Relaxed structures from a DFT study of MeCp adsorbed on Rh(211)

They can include metastable forms and reference structures, such as a clean host or a free molecule. Learned potentials proposed many of the starting structures, and made any amorphous part.

A slab (C6H7Rh72), relaxed in rev-vdW-DF2 with the first 36 atoms held:
85
Lattice="10.4379 0 0 -2.0876 10.227 0 0 0 25" pbc="T T F"
Rh 9.394 0.852 6
Rh 7.307 2.557 6
Rh 5.219 4.261 6
Rh 3.131 5.966 6
Rh 1.044 7.67 6
Rh -1.044 9.375 6
Rh 3.479 0 6.778
Rh 1.392 1.704 6.778
Rh -0.696 3.409 6.778
Rh 7.654 5.114 6.778
Rh 5.567 6.818 6.778
Rh 3.479 8.523 6.778
Rh 5.915 0.852 7.556
Rh 3.827 2.557 7.556
Rh 1.74 4.261 7.556
Rh -0.348 5.966 7.556
Rh 8.002 7.67 7.556
Rh 5.915 9.375 7.556
Rh 0 0 8.334
Rh 8.35 1.704 8.334
Rh 6.263 3.409 8.334
Rh 4.175 5.114 8.334
Rh 2.088 6.818 8.334
Rh 0 8.523 8.334
Rh 2.436 0.852 9.112
Rh 0.348 2.557 9.112
Rh 8.698 4.261 9.112
Rh 6.611 5.966 9.112
Rh 4.523 7.67 9.112
Rh 2.436 9.375 9.112
Rh 6.959 0 9.89
Rh 4.871 1.704 9.89
Rh 2.783 3.409 9.89
Rh 0.696 5.114 9.89
Rh -1.392 6.818 9.89
Rh 6.959 8.523 9.89
Rh 9.384 0.842 10.659
Rh 7.299 2.548 10.658
Rh 5.211 4.249 10.659
Rh 3.12 5.952 10.662
Rh 1.034 7.658 10.664
Rh -1.055 9.36 10.662
Rh 1.366 1.688 11.399
Rh 9.713 3.397 11.424
Rh 7.649 5.083 11.424
Rh 5.556 6.789 11.399
Rh 3.467 8.507 11.387
Rh 1.379 10.212 11.387
Rh 5.916 0.854 12.176
Rh 3.819 2.56 12.177
Rh 1.723 4.274 12.192
Rh -0.35 5.963 12.188
Rh 8.018 7.657 12.192
Rh 5.92 9.368 12.177
Rh 8.345 1.7 13.035
Rh 6.26 3.403 13.035
Rh 4.161 5.114 13.039
Rh 2.085 6.827 13.04
Rh 0.01 8.522 13.04
Rh -2.084 10.214 13.039
Rh 2.435 0.833 13.694
Rh 0.36 2.517 13.684
Rh 6.569 5.97 13.683
Rh 4.504 7.665 13.694
Rh 2.429 9.367 13.691
Rh 8.666 4.221 13.844
Rh 4.838 1.657 14.415
Rh 2.775 3.345 14.407
Rh 6.898 8.502 14.407
Rh 4.83 10.185 14.415
Rh 0.671 5.048 14.463
Rh 8.986 6.78 14.462
C 8.741 4.312 16.025
H 8.191 2.228 16.281
H 6.811 3.348 16.279
C -0.228 4.254 16.265
C 8.385 5.739 16.264
C 7.858 3.228 16.599
H 0.257 3.325 16.573
C 0.268 5.569 16.553
H 7.377 6.026 16.57
C -0.867 6.492 16.553
H 1.225 5.8 17.02
H -0.835 7.477 17.021
H 7.889 3.268 17.704

A slab (C6H7Rh72), relaxed in rev-vdW-DF2 with the first 36 atoms held:
85
Lattice="10.4379 0 0 -2.0876 10.227 0 0 0 25" pbc="T T F"
Rh 9.394 0.852 6
Rh 7.307 2.557 6
Rh 5.219 4.261 6
Rh 3.131 5.966 6
Rh 1.044 7.67 6
Rh -1.044 9.375 6
Rh 3.479 0 6.778
Rh 1.392 1.704 6.778
Rh -0.696 3.409 6.778
Rh 7.654 5.114 6.778
Rh 5.567 6.818 6.778
Rh 3.479 8.523 6.778
Rh 5.915 0.852 7.556
Rh 3.827 2.557 7.556
Rh 1.74 4.261 7.556
Rh -0.348 5.966 7.556
Rh 8.002 7.67 7.556
Rh 5.915 9.375 7.556
Rh 0 0 8.334
Rh 8.35 1.704 8.334
Rh 6.263 3.409 8.334
Rh 4.175 5.114 8.334
Rh 2.088 6.818 8.334
Rh 0 8.523 8.334
Rh 2.436 0.852 9.112
Rh 0.348 2.557 9.112
Rh 8.698 4.261 9.112
Rh 6.611 5.966 9.112
Rh 4.523 7.67 9.112
Rh 2.436 9.375 9.112
Rh 6.959 0 9.89
Rh 4.871 1.704 9.89
Rh 2.783 3.409 9.89
Rh 0.696 5.114 9.89
Rh -1.392 6.818 9.89
Rh 6.959 8.523 9.89
Rh 9.387 0.843 10.659
Rh 7.3 2.543 10.661
Rh 5.208 4.247 10.661
Rh 3.121 5.954 10.663
Rh 1.032 7.655 10.662
Rh -1.055 9.365 10.661
Rh 1.364 1.692 11.422
Rh 9.736 3.379 11.422
Rh 7.643 5.085 11.398
Rh 5.555 6.802 11.387
Rh 3.466 8.507 11.387
Rh 1.366 10.21 11.399
Rh 5.907 0.855 12.177
Rh 3.812 2.568 12.192
Rh 1.738 4.261 12.185
Rh -0.333 5.951 12.194
Rh 8.007 7.663 12.177
Rh 5.916 9.376 12.177
Rh 8.348 1.699 13.042
Rh 6.248 3.409 13.039
Rh 4.173 5.122 13.038
Rh 2.098 6.817 13.041
Rh 0.003 8.507 13.039
Rh 8.345 10.222 13.041
Rh 2.45 0.81 13.683
Rh 8.655 4.266 13.683
Rh 6.592 5.961 13.694
Rh 4.516 7.661 13.691
Rh 2.436 9.354 13.694
Rh 0.319 2.518 13.831
Rh 4.863 1.64 14.407
Rh 8.985 6.797 14.408
Rh 6.916 8.481 14.416
Rh 4.84 10.177 14.415
Rh 2.754 3.345 14.458
Rh 0.639 5.079 14.462
C 0.433 2.627 15.995
H -0.231 1.804 16.281
C 1.886 2.554 16.276
C 0.053 4.031 16.27
H 2.378 1.627 16.579
C 2.388 3.87 16.571
H 9.482 4.317 16.569
C 1.24 4.787 16.55
H 4.097 5.147 16.873
H 1.27 5.769 17.025
H 4.427 3.417 17.123
C 3.676 4.207 17.261
H 3.506 4.338 18.346

A slab (C6H7Rh72), relaxed in rev-vdW-DF2 with the first 36 atoms held:
85
Lattice="10.4379 0 0 -2.0876 10.227 0 0 0 25" pbc="T T F"
Rh 9.394 0.852 6
Rh 7.307 2.557 6
Rh 5.219 4.261 6
Rh 3.131 5.966 6
Rh 1.044 7.67 6
Rh -1.044 9.375 6
Rh 3.479 0 6.778
Rh 1.392 1.704 6.778
Rh -0.696 3.409 6.778
Rh 7.654 5.114 6.778
Rh 5.567 6.818 6.778
Rh 3.479 8.523 6.778
Rh 5.915 0.852 7.556
Rh 3.827 2.557 7.556
Rh 1.74 4.261 7.556
Rh -0.348 5.966 7.556
Rh 8.002 7.67 7.556
Rh 5.915 9.375 7.556
Rh 0 0 8.334
Rh 8.35 1.704 8.334
Rh 6.263 3.409 8.334
Rh 4.175 5.114 8.334
Rh 2.088 6.818 8.334
Rh 0 8.523 8.334
Rh 2.436 0.852 9.112
Rh 0.348 2.557 9.112
Rh 8.698 4.261 9.112
Rh 6.611 5.966 9.112
Rh 4.523 7.67 9.112
Rh 2.436 9.375 9.112
Rh 6.959 0 9.89
Rh 4.871 1.704 9.89
Rh 2.783 3.409 9.89
Rh 0.696 5.114 9.89
Rh -1.392 6.818 9.89
Rh 6.959 8.523 9.89
Rh 9.383 0.837 10.658
Rh 7.296 2.547 10.658
Rh 5.212 4.254 10.655
Rh 3.125 5.952 10.66
Rh 1.032 7.655 10.658
Rh -1.052 9.366 10.658
Rh 1.377 1.687 11.389
Rh 9.717 3.393 11.398
Rh 7.619 5.107 11.437
Rh 5.564 6.785 11.433
Rh 3.469 8.493 11.4
Rh 1.376 10.208 11.39
Rh 5.92 0.845 12.178
Rh 3.828 2.557 12.175
Rh 1.733 4.263 12.179
Rh -0.368 5.974 12.191
Rh 8.001 7.668 12.181
Rh 5.931 9.355 12.194
Rh 8.353 1.691 13.035
Rh 6.255 3.399 13.017
Rh 4.171 5.105 13.031
Rh 2.072 6.816 13.037
Rh -0.005 8.53 13.032
Rh -2.078 10.225 13.038
Rh 2.427 0.843 13.691
Rh 0.345 2.539 13.695
Rh 8.714 4.222 13.682
Rh 4.477 7.673 13.681
Rh 2.417 9.368 13.694
Rh 6.579 5.921 13.927
Rh 4.827 1.662 14.415
Rh 2.751 3.359 14.415
Rh 0.69 5.05 14.412
Rh -1.384 6.781 14.446
Rh 6.917 8.521 14.449
Rh 4.807 10.207 14.408
C 5.934 6.342 16.028
H 6.117 3.528 16.134
H 7.896 3.462 16.107
C 7.072 5.471 16.08
H 4.906 6.003 16.173
C 8.268 6.312 16.338
C 6.374 7.72 16.326
C 7.031 4.029 16.493
C 7.81 7.688 16.481
H 5.723 8.439 16.828
H 9.108 5.916 16.919
H 8.4 8.476 16.944
H 7.056 3.966 17.597

A slab (C6H7Rh72), relaxed in rev-vdW-DF2 with the first 36 atoms held:
85
Lattice="10.4379 0 0 -2.0876 10.227 0 0 0 25" pbc="T T F"
Rh 9.394 0.852 6
Rh 7.307 2.557 6
Rh 5.219 4.261 6
Rh 3.131 5.966 6
Rh 1.044 7.67 6
Rh -1.044 9.375 6
Rh 3.479 0 6.778
Rh 1.392 1.704 6.778
Rh -0.696 3.409 6.778
Rh 7.654 5.114 6.778
Rh 5.567 6.818 6.778
Rh 3.479 8.523 6.778
Rh 5.915 0.852 7.556
Rh 3.827 2.557 7.556
Rh 1.74 4.261 7.556
Rh -0.348 5.966 7.556
Rh 8.002 7.67 7.556
Rh 5.915 9.375 7.556
Rh 0 0 8.334
Rh 8.35 1.704 8.334
Rh 6.263 3.409 8.334
Rh 4.175 5.114 8.334
Rh 2.088 6.818 8.334
Rh 0 8.523 8.334
Rh 2.436 0.852 9.112
Rh 0.348 2.557 9.112
Rh 8.698 4.261 9.112
Rh 6.611 5.966 9.112
Rh 4.523 7.67 9.112
Rh 2.436 9.375 9.112
Rh 6.959 0 9.89
Rh 4.871 1.704 9.89
Rh 2.783 3.409 9.89
Rh 0.696 5.114 9.89
Rh -1.392 6.818 9.89
Rh 6.959 8.523 9.89
Rh 9.387 0.844 10.657
Rh 7.3 2.544 10.659
Rh 5.207 4.247 10.656
Rh 3.122 5.957 10.659
Rh 1.032 7.655 10.661
Rh -1.056 9.365 10.66
Rh 1.358 1.695 11.432
Rh 9.739 3.376 11.432
Rh 7.643 5.085 11.399
Rh 5.55 6.799 11.391
Rh 3.463 8.504 11.39
Rh 1.366 10.21 11.399
Rh 5.909 0.853 12.178
Rh 3.81 2.56 12.182
Rh 1.737 4.261 12.18
Rh -0.332 5.948 12.196
Rh 8.007 7.662 12.179
Rh 5.915 9.374 12.176
Rh 8.342 1.695 13.027
Rh 6.245 3.408 13.037
Rh 4.17 5.119 13.034
Rh 2.094 6.812 13.042
Rh 0.003 8.51 13.039
Rh 8.345 10.217 13.031
Rh 2.451 0.814 13.683
Rh 8.648 4.268 13.678
Rh 6.59 5.96 13.695
Rh 4.514 7.661 13.693
Rh 2.432 9.358 13.697
Rh 0.317 2.519 13.889
Rh 4.862 1.644 14.41
Rh 2.795 3.385 14.434
Rh 8.983 6.799 14.41
Rh 6.915 8.481 14.415
Rh 4.838 10.177 14.416
Rh 0.642 5.096 14.468
C 0.87 2.087 16.015
C -0.334 2.86 15.992
H 9.101 2.45 16.112
H 0.906 1.006 16.158
C 1.997 2.984 16.336
C 0.016 4.255 16.329
C 1.443 4.327 16.532
H -0.697 4.934 16.803
H 2.849 2.632 16.93
H 3.197 5.522 16.925
H 1.661 6.389 17.137
C 2.159 5.419 17.27
H 2.18 5.189 18.351

A slab (C6H7Rh72), relaxed in rev-vdW-DF2 with the first 36 atoms held:
85
Lattice="10.4379 0 0 -2.0876 10.227 0 0 0 25" pbc="T T F"
Rh 9.394 0.852 6
Rh 7.307 2.557 6
Rh 5.219 4.261 6
Rh 3.131 5.966 6
Rh 1.044 7.67 6
Rh -1.044 9.375 6
Rh 3.479 0 6.778
Rh 1.392 1.704 6.778
Rh -0.696 3.409 6.778
Rh 7.654 5.114 6.778
Rh 5.567 6.818 6.778
Rh 3.479 8.523 6.778
Rh 5.915 0.852 7.556
Rh 3.827 2.557 7.556
Rh 1.74 4.261 7.556
Rh -0.348 5.966 7.556
Rh 8.002 7.67 7.556
Rh 5.915 9.375 7.556
Rh 0 0 8.334
Rh 8.35 1.704 8.334
Rh 6.263 3.409 8.334
Rh 4.175 5.114 8.334
Rh 2.088 6.818 8.334
Rh 0 8.523 8.334
Rh 2.436 0.852 9.112
Rh 0.348 2.557 9.112
Rh 8.698 4.261 9.112
Rh 6.611 5.966 9.112
Rh 4.523 7.67 9.112
Rh 2.436 9.375 9.112
Rh 6.959 0 9.89
Rh 4.871 1.704 9.89
Rh 2.783 3.409 9.89
Rh 0.696 5.114 9.89
Rh -1.392 6.818 9.89
Rh 6.959 8.523 9.89
Rh 9.384 0.84 10.656
Rh 7.296 2.543 10.653
Rh 5.211 4.242 10.653
Rh 3.119 5.95 10.659
Rh 1.026 7.659 10.653
Rh -1.055 9.362 10.653
Rh 1.373 1.686 11.399
Rh 9.728 3.386 11.399
Rh 7.642 5.089 11.399
Rh 5.553 6.798 11.395
Rh 3.463 8.505 11.395
Rh 1.37 10.21 11.399
Rh 5.909 0.857 12.177
Rh 3.813 2.569 12.2
Rh 1.739 4.261 12.204
Rh -0.333 5.954 12.2
Rh 8.009 7.665 12.177
Rh 5.915 9.375 12.175
Rh 8.343 1.704 13.038
Rh 6.263 3.412 13.039
Rh 4.184 5.113 13.006
Rh 2.086 6.827 13.006
Rh 0.003 8.523 13.039
Rh -2.087 10.219 13.038
Rh 2.436 0.845 13.695
Rh 0.321 2.523 13.68
Rh 8.691 4.26 13.695
Rh 6.603 5.963 13.695
Rh 4.513 7.658 13.713
Rh 2.434 9.366 13.695
Rh 4.854 1.649 14.41
Rh 8.996 6.79 14.41
Rh 6.924 8.482 14.413
Rh 4.839 10.185 14.413
Rh 2.765 3.376 14.5
Rh 0.668 5.089 14.501
H 3.89 6.892 15.66
C 1.838 3.212 16.466
C 0.694 4.146 16.466
C 3.038 4.003 16.571
C 2.664 5.393 16.585
C 1.229 5.48 16.571
C 3.594 6.53 16.691
H 1.747 2.167 16.76
H -0.311 3.847 16.76
H 4.02 3.647 16.885
H 0.683 6.37 16.887
H 4.536 6.256 17.186
H 3.137 7.399 17.185
